Relaxed structures: Fm-3m ScAs(100) on P4/nmm WO3(001)

2 cells of ScAs(100) on 1 of WO3(001), with [010] along [100]; the film is strained by −3.1% and −3.1% in the plane and +1.4% along its normal. The learned potential PET-MAD placed the film on the substrate, for up to three pairs of terminations. DFT then relaxed up to 6 Å on each side of the interface, with the rest of the substrate held and the rest of the film rigid, and the same atoms of each slab alone.

The interface (10 As, 36 O, 10 Sc and 12 W atoms), relaxed in r2SCAN+rVV10:
68
Lattice="5.3025 0 0 0 5.3025 0 0 0 50.4" pbc="T T F"
O 0 2.65 6.636
W 0.006 2.653 8.321
O 1.351 1.299 8.595
O 3.949 1.298 8.597
O 1.346 4.006 8.585
O 3.942 3.998 8.585
W 2.656 0.001 9.012
O 5.3 2.655 10.643
O 2.653 5.3 10.729
W 0 2.651 12.398
O 1.326 1.326 12.655
O 3.977 1.326 12.655
O 1.326 3.977 12.655
O 3.977 3.977 12.655
W 2.651 0 12.911
O 0 2.651 14.565
O 2.651 0 14.664
W 0 2.651 16.318
O 1.326 1.326 16.575
O 3.977 1.326 16.575
O 1.326 3.977 16.575
O 3.977 3.977 16.575
W 2.651 0 16.831
O 0 2.651 18.486
O 2.651 0 18.585
W 0 2.651 20.239
O 1.326 1.326 20.495
O 3.977 1.326 20.495
O 1.326 3.977 20.495
O 3.977 3.977 20.495
W 2.651 0 20.752
O 0 2.651 22.406
O 2.651 0 22.505
W 0 2.651 24.159
O 1.326 1.326 24.416
O 3.977 1.326 24.416
O 1.326 3.977 24.416
O 3.977 3.977 24.416
W 2.651 0 24.696
O 5.298 2.647 26.326
O 2.652 0.001 26.461
W 5.301 2.65 28.044
O 1.305 1.35 28.469
O 4.001 1.343 28.476
O 1.299 3.957 28.464
O 3.994 3.95 28.47
W 2.65 5.301 28.666
O 2.643 5.296 30.416
As 2.632 2.635 32.525
Sc 2.632 5.286 32.473
As 5.284 5.285 32.525
Sc 5.283 2.634 32.712
Sc 2.631 2.633 35.32
Sc 5.282 5.284 35.32
As 5.282 2.633 35.367
As 2.631 5.285 35.356
As 2.63 2.632 38.103
Sc 5.281 2.632 38.103
Sc 2.63 5.284 38.103
As 5.281 5.284 38.103
As 5.28 2.634 40.849
As 2.628 5.285 40.849
Sc 2.63 2.635 40.871
Sc 5.281 5.286 40.871
Sc 5.279 2.638 43.514
Sc 2.628 5.289 43.514
As 2.63 2.636 43.722
As 5.281 5.287 43.722

The strained slab of Fm-3m ScAs(100) alone (10 As and 10 Sc atoms), relaxed in r2SCAN+rVV10:
20
Lattice="5.3025 0 0 0 5.3025 0 0 0 25.6" pbc="T T F"
As 2.615 2.624 7.182
As 5.266 5.275 7.184
Sc 5.267 2.623 7.39
Sc 2.615 5.275 7.39
Sc 2.616 2.622 10.018
Sc 5.268 5.273 10.018
As 5.267 2.622 10.062
As 2.616 5.273 10.062
As 2.618 2.62 12.799
Sc 5.269 2.62 12.799
Sc 2.618 5.271 12.799
As 5.269 5.271 12.799
As 5.268 2.622 15.545
As 2.616 5.273 15.545
Sc 2.618 2.623 15.567
Sc 5.269 5.274 15.567
Sc 5.267 2.625 18.21
Sc 2.616 5.277 18.21
As 2.618 2.624 18.418
As 5.269 5.275 18.418
